Relaxed structures: TaSF2

Superlattices of TaSF2 and NbSF2 were built with (001) interfaces. Each has n planes of Ta and then n of Nb, and n was varied. Indices refer to the conventional cell of the ordered crystal (P4/mmm). Each stands free: its atoms and lattice relaxed, so the two kinds of layer share one in-plane lattice. The two pure crystals are given unstrained, in the same structure.

TaNbS2F4 (P4/mmm), 2 + 2 superlattice, relaxed in PBEsol (Quantum ESPRESSO):
{"group": "P4/mmm", "cell": {"a": 4.051, "c": 18.698}, "sites": [["F", "4i", 0, 0.5, 0.1254], ["F", "4i", 0, 0.5, 0.3757], ["Nb", "2h", 0.5, 0.5, 0.1239], ["S", "1c", 0.5, 0.5, 0], ["S", "1d", 0.5, 0.5, 0.5], ["S", "2h", 0.5, 0.5, 0.2517], ["Ta", "2h", 0.5, 0.5, 0.3743]]}
